Relaxed structures: Pm-3m SmRh(110) on Cmcm HfGe2(010)

5 cells of SmRh(110) on 6 of HfGe2(010), with [1-12] along [102]; the film is strained by +2.4% and −2.8% in the plane and +0.2% along its normal. The learned potential PET-MAD placed the film on the substrate, for up to three pairs of terminations. DFT then relaxed up to 6 Å on each side of the interface, with the rest of the substrate held and the rest of the film rigid, and the same atoms of each slab alone.

The interface (48 Ge, 24 Hf, 25 Rh and 25 Sm atoms), relaxed in r2SCAN+rVV10:
122
Lattice="7.4656 3.7797 0 -7.4656 7.5595 0 0 0 38.4" pbc="T T F"
Ge 0.933 1.887 7.055
Ge -2.8 5.667 7.055
Ge 0.933 5.667 7.055
Ge 4.666 5.667 7.055
Ge -2.8 9.447 7.055
Ge 0.933 9.447 7.055
Hf -0.936 3.778 7.214
Hf 2.797 3.778 7.214
Hf 6.53 3.778 7.214
Hf -4.669 7.557 7.214
Hf -0.936 7.557 7.214
Hf 2.797 7.557 7.214
Ge -0.935 1.887 9.184
Ge 2.798 1.887 9.184
Ge -4.667 5.667 9.184
Ge -0.935 5.667 9.184
Ge 2.798 5.667 9.184
Ge -0.935 9.447 9.184
Hf -2.799 3.775 9.909
Hf 0.933 3.775 9.909
Hf 4.666 3.775 9.909
Hf -6.532 7.555 9.909
Hf -2.799 7.555 9.909
Hf 0.933 7.555 9.909
Ge 0.933 1.89 12.038
Ge -0.933 3.78 12.046
Ge 2.8 3.78 12.046
Ge 6.532 3.78 12.046
Ge -2.8 5.67 12.038
Ge 0.933 5.67 12.038
Ge 4.666 5.67 12.038
Ge -4.666 7.559 12.046
Ge -0.933 7.559 12.046
Ge 2.8 7.559 12.046
Ge -2.8 9.449 12.038
Ge 0.933 9.449 12.038
Hf -0.933 1.89 14.196
Hf 2.8 1.89 14.196
Hf -4.666 5.67 14.196
Hf -0.933 5.67 14.196
Hf 2.8 5.67 14.196
Hf -0.933 9.449 14.196
Ge -2.8 3.78 14.892
Ge 0.933 3.78 14.892
Ge 4.666 3.78 14.892
Ge -6.532 7.559 14.892
Ge -2.8 7.559 14.892
Ge 0.933 7.559 14.892
Ge -0.933 3.78 16.701
Ge 2.769 3.779 16.692
Ge 6.528 3.76 16.671
Ge -4.666 7.56 16.684
Ge -0.928 7.58 16.671
Ge 2.83 7.561 16.692
Hf 4.675 5.648 17.338
Hf 0.924 5.692 17.338
Hf 0.99 9.449 17.301
Hf -2.856 9.452 17.301
Hf 0.908 1.846 17.418
Hf -2.773 5.715 17.418
Ge -0.933 9.45 19.176
Ge -2.776 3.811 19.446
Ge 0.908 3.75 19.445
Ge 2.8 5.671 19.446
Ge -1.058 1.822 19.611
Ge 4.607 3.767 19.641
Ge -0.809 5.739 19.612
Ge -6.552 7.395 19.576
Ge 0.991 7.574 19.641
Ge -2.78 7.727 19.576
Ge 2.781 1.923 19.652
Ge -4.648 5.639 19.652
Rh -0.934 3.78 21.162
Rh 5.389 4.559 21.932
Rh 0.209 6.769 21.93
Sm 2.433 4.099 21.966
Rh -5.566 6.278 21.958
Sm 3.159 7.247 21.964
Rh -3.764 8.852 21.958
Sm -0.93 9.448 21.97
Sm 0.69 1.325 22.077
Sm -2.559 6.239 22.077
Sm -1.743 2.348 24.343
Sm -0.128 5.217 24.345
Rh 2.798 5.673 24.445
Rh -1.701 7.88 24.393
Rh -0.167 11.025 24.392
Rh 1.374 2.678 24.492
Sm 4.357 3.017 24.453
Rh -3.244 4.887 24.492
Sm -4.667 7.563 24.457
Sm 1.241 8.328 24.454
Sm 0.558 1.137 26.863
Rh -0.935 3.783 26.863
Sm 2.052 4.161 26.863
Rh 5.038 4.539 26.863
Rh -5.414 6.051 26.863
Sm -2.428 6.429 26.863
Rh 0.559 6.807 26.863
Sm 3.545 7.185 26.863
Rh -3.921 9.075 26.863
Sm -0.935 9.453 26.863
Sm -1.68 2.273 29.216
Sm 4.292 3.029 29.216
Sm -0.187 5.297 29.216
Sm -4.666 7.565 29.216
Sm 1.306 8.321 29.216
Rh 1.305 2.648 29.297
Rh -3.175 4.916 29.297
Rh 2.798 5.672 29.297
Rh -1.682 7.94 29.297
Rh -0.188 10.964 29.297
Rh -0.932 3.782 31.402
Rh 5.04 4.538 31.402
Rh -5.412 6.05 31.402
Rh 0.561 6.806 31.402
Rh -3.919 9.074 31.402
Sm 0.556 1.139 31.602
Sm 2.049 4.163 31.602
Sm -2.43 6.431 31.602
Sm 3.542 7.187 31.602
Sm -0.937 9.455 31.602

The strained slab of Pm-3m SmRh(110) alone (25 Rh and 25 Sm atoms), relaxed in r2SCAN+rVV10:
50
Lattice="7.4656 3.7797 0 -7.4656 7.5595 0 0 0 23.04" pbc="T T F"
Sm 0.557 1.138 6.567
Sm 2.05 4.162 6.567
Sm -2.429 6.43 6.567
Sm 3.544 7.186 6.567
Sm -0.936 9.453 6.567
Rh -0.934 3.783 6.841
Rh 5.038 4.539 6.841
Rh -5.414 6.051 6.841
Rh 0.559 6.807 6.841
Rh -3.921 9.075 6.841
Rh 1.304 2.65 8.958
Rh -3.175 4.917 8.958
Rh 2.797 5.673 8.958
Rh -1.682 7.941 8.958
Rh -0.189 10.965 8.958
Sm -1.682 2.272 9.074
Sm 4.29 3.028 9.074
Sm -0.189 5.295 9.074
Sm -4.669 7.563 9.074
Sm 1.304 8.319 9.074
Sm 0.557 1.138 11.52
Rh -0.936 3.783 11.52
Sm 2.051 4.161 11.52
Rh 5.037 4.539 11.52
Rh -5.415 6.051 11.52
Sm -2.429 6.429 11.52
Rh 0.558 6.807 11.52
Sm 3.544 7.185 11.52
Rh -3.922 9.075 11.52
Sm -0.936 9.453 11.52
Sm -1.681 2.274 13.874
Sm 4.291 3.03 13.874
Sm -0.188 5.298 13.874
Sm -4.667 7.565 13.874
Sm 1.305 8.321 13.874
Rh 1.304 2.649 13.954
Rh -3.176 4.916 13.954
Rh 2.797 5.672 13.954
Rh -1.683 7.94 13.954
Rh -0.19 10.964 13.954
Rh -0.933 3.783 16.06
Rh 5.039 4.539 16.06
Rh -5.413 6.051 16.06
Rh 0.56 6.807 16.06
Rh -3.92 9.075 16.06
Sm 0.555 1.14 16.259
Sm 2.048 4.163 16.259
Sm -2.431 6.431 16.259
Sm 3.541 7.187 16.259
Sm -0.938 9.455 16.259

The interface (48 Ge, 24 Hf, 25 Rh and 25 Sm atoms), relaxed in r2SCAN+rVV10:
122
Lattice="7.4656 3.7797 0 -7.4656 7.5595 0 0 0 38.4" pbc="T T F"
Ge 0.933 1.896 6.831
Ge -2.8 5.676 6.831
Ge 0.933 5.676 6.831
Ge 4.665 5.676 6.831
Ge -2.8 9.456 6.831
Ge 0.933 9.456 6.831
Ge -0.93 3.79 6.851
Ge 2.803 3.79 6.851
Ge 6.535 3.79 6.851
Ge -4.663 7.57 6.851
Ge -0.93 7.57 6.851
Ge 2.803 7.57 6.851
Hf -0.933 1.889 9.139
Hf 2.8 1.889 9.139
Hf -4.666 5.669 9.139
Hf -0.933 5.669 9.139
Hf 2.8 5.669 9.139
Hf -0.933 9.449 9.139
Ge -2.8 3.778 9.5
Ge 0.933 3.778 9.5
Ge 4.666 3.778 9.5
Ge -6.532 7.558 9.5
Ge -2.8 7.558 9.5
Ge 0.933 7.558 9.5
Ge -0.933 3.78 11.394
Ge 2.8 3.78 11.394
Ge 6.532 3.78 11.394
Ge -4.666 7.559 11.394
Ge -0.933 7.559 11.394
Ge 2.8 7.559 11.394
Hf 0.933 1.89 12.09
Hf -2.8 5.67 12.09
Hf 0.933 5.67 12.09
Hf 4.666 5.67 12.09
Hf -2.8 9.449 12.09
Hf 0.933 9.449 12.09
Ge -0.933 1.89 14.248
Ge 2.8 1.89 14.248
Ge -2.8 3.78 14.239
Ge 0.933 3.78 14.239
Ge 4.666 3.78 14.239
Ge -4.666 5.67 14.248
Ge -0.933 5.67 14.248
Ge 2.8 5.67 14.248
Ge -6.532 7.559 14.239
Ge -2.8 7.559 14.239
Ge 0.933 7.559 14.239
Ge -0.933 9.449 14.248
Hf -0.931 7.555 16.335
Hf -0.9 3.709 16.385
Hf 2.798 3.783 16.387
Hf 6.505 3.852 16.382
Hf -4.646 7.472 16.392
Hf 2.778 7.643 16.392
Ge 1.047 1.839 17.243
Ge -2.651 5.629 17.207
Ge 4.559 5.724 17.23
Ge 0.781 9.487 17.212
Ge 0.924 5.707 17.294
Ge -2.785 9.405 17.277
Ge -4.667 5.666 18.777
Ge -0.937 1.891 18.882
Hf 4.471 3.69 19.179
Hf 1.125 3.872 19.219
Hf -2.699 7.516 19.265
Hf 0.84 7.593 19.269
Hf -2.738 3.83 19.465
Hf -6.603 7.504 19.465
Ge -0.85 5.647 20.014
Ge -1.028 9.476 19.999
Ge 2.7 1.813 20.056
Ge 2.928 5.717 20.143
Rh 2.758 3.737 21.83
Rh 1.338 0.831 22.018
Sm -4.676 5.703 21.955
Sm -0.305 3.405 22.099
Sm 5.855 4.228 22.058
Rh 4.218 6.839 22.06
Rh -1.912 6.115 22.219
Rh 0.029 9.064 22.207
Sm 1.113 6.423 22.308
Sm -3.006 8.753 22.297
Rh -0.953 1.911 24.507
Sm 2.043 2.309 24.543
Sm 3.53 5.305 24.54
Rh 5.07 2.762 24.554
Sm -2.484 4.564 24.583
Rh 0.501 4.865 24.567
Rh -3.935 7.195 24.561
Rh 2.044 7.988 24.559
Sm 0.585 10.625 24.563
Sm -0.945 7.595 24.689
Rh 1.294 0.787 27.017
Sm -0.199 3.433 27.017
Rh 2.787 3.811 27.017
Sm 5.773 4.189 27.017
Sm -4.679 5.7 27.017
Rh -1.692 6.078 27.017
Sm 1.294 6.456 27.017
Rh 4.28 6.834 27.017
Sm -3.186 8.724 27.017
Rh -0.199 9.102 27.017
Sm 2.042 2.301 29.37
Sm -2.438 4.569 29.37
Sm 3.535 5.325 29.37
Sm -0.945 7.593 29.37
Sm 0.548 10.616 29.37
Rh -0.946 1.92 29.451
Rh 5.026 2.676 29.451
Rh 0.547 4.944 29.451
Rh -3.932 7.211 29.451
Rh 2.04 7.967 29.451
Rh 1.296 0.786 31.556
Rh 2.789 3.81 31.556
Rh -1.69 6.078 31.556
Rh 4.282 6.834 31.556
Rh -0.197 9.102 31.556
Sm -0.202 3.435 31.756
Sm 5.771 4.191 31.756
Sm -4.681 5.702 31.756
Sm 1.291 6.458 31.756
Sm -3.188 8.726 31.756
